Relaxed structures from a DFT study of CH3CCHCCH3 adsorbed on Al/Rh-terminated RhAl(110)

They can include metastable forms and reference structures, such as a clean host or a free molecule. Learned potentials proposed many of the starting structures, and made any amorphous part.

A slab (Al32C5H7Rh32), relaxed in rev-vdW-DF2 with the first 32 atoms held:
76
Lattice="10.3569 0 0 -3.4523 9.7646 0 0 0 22.5" pbc="T T F"
Rh 0.863 1.221 6
Al 3.452 1.221 6
Rh 6.042 1.221 6
Al 8.631 1.221 6
Al 0 3.662 6
Rh 2.589 3.662 6
Al 5.178 3.662 6
Rh 7.768 3.662 6
Rh -0.863 6.103 6
Al 1.726 6.103 6
Rh 4.315 6.103 6
Al 6.905 6.103 6
Al -1.726 8.544 6
Rh 0.863 8.544 6
Al 3.452 8.544 6
Rh 6.042 8.544 6
Al 0 0 8.114
Rh 2.589 0 8.114
Al 5.178 0 8.114
Rh 7.768 0 8.114
Rh -0.863 2.441 8.114
Al 1.726 2.441 8.114
Rh 4.315 2.441 8.114
Al 6.905 2.441 8.114
Al -1.726 4.882 8.114
Rh 0.863 4.882 8.114
Al 3.452 4.882 8.114
Rh 6.042 4.882 8.114
Rh -2.589 7.324 8.114
Al 0 7.324 8.114
Rh 2.589 7.324 8.114
Al 5.179 7.324 8.114
Rh 0.864 1.217 10.184
Rh 6.012 1.239 10.195
Al 8.625 1.224 10.245
Rh 2.617 3.64 10.196
Al 0 3.662 10.242
Rh 7.74 3.683 10.195
Rh -0.865 6.107 10.183
Al 1.732 6.099 10.245
Rh 4.345 6.084 10.196
Al -1.727 8.544 10.25
Rh 0.858 8.545 10.184
Al 3.452 8.544 10.242
Rh 6.046 8.544 10.184
Al 3.443 1.208 10.26
Al 5.178 3.662 10.289
Al 6.913 6.116 10.26
Rh 7.765 -0.001 12.243
Rh -0.863 2.444 12.243
Rh 0.861 4.882 12.243
Rh 2.589 7.326 12.243
Rh -2.588 7.33 12.26
Rh -0.869 9.761 12.259
Al 10.347 0.007 12.436
Al 6.931 2.422 12.434
Al 1.713 2.452 12.412
Rh 4.324 2.457 12.41
Al -1.716 4.874 12.408
Al 3.424 4.902 12.435
Rh 6.03 4.869 12.41
Al 0.006 7.319 12.436
Al 5.164 7.333 12.412
Al 1.737 9.757 12.408
C 4.484 2.616 14.421
C 5.933 4.665 14.421
H 2.829 1.354 15.048
C 5.204 3.643 15.046
H 6.57 6.647 15.048
H 4.416 0.66 15.295
C 3.855 1.611 15.348
H 7.754 5.381 15.296
C 6.67 5.593 15.348
H 5.206 3.642 16.151
H 3.861 1.95 16.398
H 6.352 5.475 16.398

A slab (Al32C5H7Rh32), relaxed in rev-vdW-DF2 with the first 32 atoms held:
76
Lattice="10.3569 0 0 -3.4523 9.7646 0 0 0 22.5" pbc="T T F"
Rh 0.863 1.221 6
Al 3.452 1.221 6
Rh 6.042 1.221 6
Al 8.631 1.221 6
Al 0 3.662 6
Rh 2.589 3.662 6
Al 5.178 3.662 6
Rh 7.768 3.662 6
Rh -0.863 6.103 6
Al 1.726 6.103 6
Rh 4.315 6.103 6
Al 6.905 6.103 6
Al -1.726 8.544 6
Rh 0.863 8.544 6
Al 3.452 8.544 6
Rh 6.042 8.544 6
Al 0 0 8.114
Rh 2.589 0 8.114
Al 5.178 0 8.114
Rh 7.768 0 8.114
Rh -0.863 2.441 8.114
Al 1.726 2.441 8.114
Rh 4.315 2.441 8.114
Al 6.905 2.441 8.114
Al -1.726 4.882 8.114
Rh 0.863 4.882 8.114
Al 3.452 4.882 8.114
Rh 6.042 4.882 8.114
Rh -2.589 7.324 8.114
Al 0 7.324 8.114
Rh 2.589 7.324 8.114
Al 5.179 7.324 8.114
Rh 0.879 1.209 10.164
Al 3.453 1.229 10.242
Al 8.631 1.224 10.222
Rh 6.027 1.258 10.223
Al -0.004 3.66 10.222
Rh 2.601 3.655 10.184
Rh -0.903 6.104 10.223
Al 1.714 6.11 10.223
Rh 4.312 6.105 10.189
Al -1.734 8.541 10.242
Rh 6.052 8.535 10.184
Rh 0.848 8.555 10.167
Al 3.442 8.554 10.223
Al 5.183 3.676 10.282
Rh 7.746 3.677 10.261
Al 6.893 6.094 10.282
Rh 2.59 -0.001 12.242
Rh 7.753 -0.001 12.221
Rh -0.823 2.413 12.21
Rh 0.859 4.896 12.221
Rh 2.545 7.355 12.238
Rh 4.223 2.497 12.311
Rh 7.685 7.392 12.312
Al 5.184 0.003 12.36
Al 10.329 0.027 12.389
Al 1.691 2.458 12.389
Al 3.346 4.957 12.419
Rh 5.837 5.027 12.394
Al -0.001 7.317 12.359
Al 5.072 7.398 12.419
Al 7.029 2.386 12.535
Al -1.632 4.784 12.535
C 6.071 3.314 14.022
C 7.53 5.378 14.022
H 4.091 2.216 14.235
H -2.444 7.61 14.235
C 6.453 4.592 14.513
C 4.997 2.614 14.816
C 7.831 6.624 14.816
H 5.395 1.694 15.276
H -1.528 6.552 15.281
H 5.893 4.988 15.38
H 4.553 3.26 15.594
H 7.071 6.83 15.59

A slab (Al32C5H7Rh32), relaxed in rev-vdW-DF2 with the first 32 atoms held:
76
Lattice="10.3569 0 0 -3.4523 9.7646 0 0 0 22.5" pbc="T T F"
Rh 0.863 1.221 6
Al 3.452 1.221 6
Rh 6.042 1.221 6
Al 8.631 1.221 6
Al 0 3.662 6
Rh 2.589 3.662 6
Al 5.178 3.662 6
Rh 7.768 3.662 6
Rh -0.863 6.103 6
Al 1.726 6.103 6
Rh 4.315 6.103 6
Al 6.905 6.103 6
Al -1.726 8.544 6
Rh 0.863 8.544 6
Al 3.452 8.544 6
Rh 6.042 8.544 6
Al 0 0 8.114
Rh 2.589 0 8.114
Al 5.178 0 8.114
Rh 7.768 0 8.114
Rh -0.863 2.441 8.114
Al 1.726 2.441 8.114
Rh 4.315 2.441 8.114
Al 6.905 2.441 8.114
Al -1.726 4.882 8.114
Rh 0.863 4.882 8.114
Al 3.452 4.882 8.114
Rh 6.042 4.882 8.114
Rh -2.589 7.324 8.114
Al 0 7.324 8.114
Rh 2.589 7.324 8.114
Al 5.179 7.324 8.114
Rh 0.86 1.221 10.229
Rh 6.04 1.221 10.186
Rh 7.778 3.642 10.187
Al 0.002 3.659 10.234
Rh 2.583 3.656 10.2
Al 5.18 3.662 10.237
Rh -0.862 6.103 10.182
Al 1.735 6.109 10.239
Rh 4.314 6.104 10.182
Al 6.897 6.095 10.242
Al 3.451 8.545 10.235
Al -1.726 8.558 10.245
Rh 0.854 8.559 10.181
Rh 6.051 8.553 10.213
Al 3.455 1.224 10.255
Al 8.63 1.218 10.268
Rh 4.326 2.465 12.25
Rh 0.857 4.902 12.234
Rh -2.556 7.283 12.232
Rh 2.601 7.329 12.247
Rh -0.858 2.534 12.319
Rh 6.02 4.874 12.25
Rh -0.846 9.723 12.301
Rh 4.275 9.751 12.254
Al 5.154 0.006 12.443
Al 3.451 4.896 12.439
Al 8.574 4.892 12.381
Al 0.051 7.314 12.367
Al 5.174 7.305 12.42
Al 1.778 2.428 12.472
Al 6.92 2.444 12.456
Al 6.801 9.763 12.475
C 1.256 0.153 14.003
C 0.264 2.51 14.115
C 1.017 1.45 14.606
H 0.371 4.651 14.627
H -1.781 7.853 14.648
C 0.062 3.68 15.064
C -1.842 8.872 15.058
H -1.007 3.785 15.315
H -0.879 9.102 15.55
H 1.429 1.578 15.625
H -2.62 8.853 15.845
H 0.627 3.543 16.003

A slab (Al32C5H7Rh32), relaxed in rev-vdW-DF2 with the first 32 atoms held:
76
Lattice="10.3569 0 0 -3.4523 9.7646 0 0 0 22.5" pbc="T T F"
Rh 0.863 1.221 6
Al 3.452 1.221 6
Rh 6.042 1.221 6
Al 8.631 1.221 6
Al 0 3.662 6
Rh 2.589 3.662 6
Al 5.178 3.662 6
Rh 7.768 3.662 6
Rh -0.863 6.103 6
Al 1.726 6.103 6
Rh 4.315 6.103 6
Al 6.905 6.103 6
Al -1.726 8.544 6
Rh 0.863 8.544 6
Al 3.452 8.544 6
Rh 6.042 8.544 6
Al 0 0 8.114
Rh 2.589 0 8.114
Al 5.178 0 8.114
Rh 7.768 0 8.114
Rh -0.863 2.441 8.114
Al 1.726 2.441 8.114
Rh 4.315 2.441 8.114
Al 6.905 2.441 8.114
Al -1.726 4.882 8.114
Rh 0.863 4.882 8.114
Al 3.452 4.882 8.114
Rh 6.042 4.882 8.114
Rh -2.589 7.324 8.114
Al 0 7.324 8.114
Rh 2.589 7.324 8.114
Al 5.179 7.324 8.114
Rh 0.894 1.206 10.214
Rh 6.02 1.24 10.216
Al 8.64 1.22 10.238
Rh 2.604 3.632 10.234
Al 0.001 3.651 10.24
Rh 7.76 3.664 10.184
Rh -0.88 6.109 10.162
Al 1.73 6.103 10.213
Rh 4.336 6.094 10.172
Al -1.74 8.533 10.233
Al 3.467 8.541 10.237
Rh 6.052 8.542 10.187
Rh 0.846 8.553 10.181
Al 3.45 1.234 10.286
Al 5.185 3.654 10.275
Al 6.905 6.101 10.251
Rh 9.482 2.443 12.239
Rh 0.834 4.93 12.199
Rh 2.611 7.294 12.221
Rh 4.354 9.762 12.246
Al 3.471 4.872 12.324
Rh 6.052 4.884 12.271
Rh -2.577 7.328 12.256
Rh 2.656 0.005 12.356
Rh 4.353 2.378 12.414
Al -1.724 4.882 12.417
Al 0.005 7.319 12.368
Al 5.191 7.335 12.44
Al 1.836 9.688 12.367
Al 0.045 0.03 12.453
Al 6.926 2.434 12.459
Al 1.626 2.48 12.641
C 2.923 2.838 14.146
C 3.493 0.382 14.16
C 3.712 1.739 14.565
H 2.53 4.949 14.652
H 0.772 8.161 14.774
C 2.95 4.025 15.089
C 0.479 9.136 15.193
H 4.394 1.895 15.42
H 3.96 4.245 15.476
H -0.392 8.953 15.849
H 1.301 9.507 15.83
H 2.297 3.789 15.95

A slab (Al32C5H7Rh32), relaxed in rev-vdW-DF2 with the first 32 atoms held:
76
Lattice="10.3569 0 0 -3.4523 9.7646 0 0 0 22.5" pbc="T T F"
Rh 0.863 1.221 6
Al 3.452 1.221 6
Rh 6.042 1.221 6
Al 8.631 1.221 6
Al 0 3.662 6
Rh 2.589 3.662 6
Al 5.178 3.662 6
Rh 7.768 3.662 6
Rh -0.863 6.103 6
Al 1.726 6.103 6
Rh 4.315 6.103 6
Al 6.905 6.103 6
Al -1.726 8.544 6
Rh 0.863 8.544 6
Al 3.452 8.544 6
Rh 6.042 8.544 6
Al 0 0 8.114
Rh 2.589 0 8.114
Al 5.178 0 8.114
Rh 7.768 0 8.114
Rh -0.863 2.441 8.114
Al 1.726 2.441 8.114
Rh 4.315 2.441 8.114
Al 6.905 2.441 8.114
Al -1.726 4.882 8.114
Rh 0.863 4.882 8.114
Al 3.452 4.882 8.114
Rh 6.042 4.882 8.114
Rh -2.589 7.324 8.114
Al 0 7.324 8.114
Rh 2.589 7.324 8.114
Al 5.179 7.324 8.114
Rh 0.894 1.206 10.214
Rh 6.021 1.239 10.216
Al 8.64 1.22 10.238
Rh 2.604 3.632 10.234
Al 0.001 3.651 10.24
Rh 7.76 3.664 10.184
Rh -0.88 6.109 10.162
Al 1.731 6.103 10.213
Rh 4.336 6.094 10.172
Al -1.74 8.532 10.233
Al 3.467 8.541 10.237
Rh 6.052 8.542 10.187
Rh 0.846 8.553 10.181
Al 3.45 1.234 10.286
Al 5.185 3.654 10.275
Al 6.905 6.101 10.251
Rh 9.483 2.443 12.239
Rh 0.835 4.928 12.199
Rh 2.611 7.293 12.222
Rh 4.354 9.761 12.246
Al 3.471 4.871 12.325
Rh 6.052 4.883 12.271
Rh -2.577 7.326 12.255
Rh 2.655 0.003 12.354
Rh 4.353 2.376 12.412
Al -1.723 4.881 12.417
Al 0.006 7.317 12.367
Al 5.191 7.334 12.44
Al 1.836 9.687 12.369
Al 0.044 0.03 12.452
Al 6.927 2.433 12.458
Al 1.628 2.481 12.647
C 2.933 2.828 14.148
C 3.478 0.366 14.164
C 3.714 1.721 14.565
H 2.555 4.939 14.66
H 0.719 8.135 14.785
C 2.972 4.012 15.094
C 0.439 9.116 15.201
H 4.398 1.871 15.42
H 3.987 4.227 15.473
H 1.262 9.475 15.844
H -0.44 8.947 15.851
H 2.324 3.78 15.958
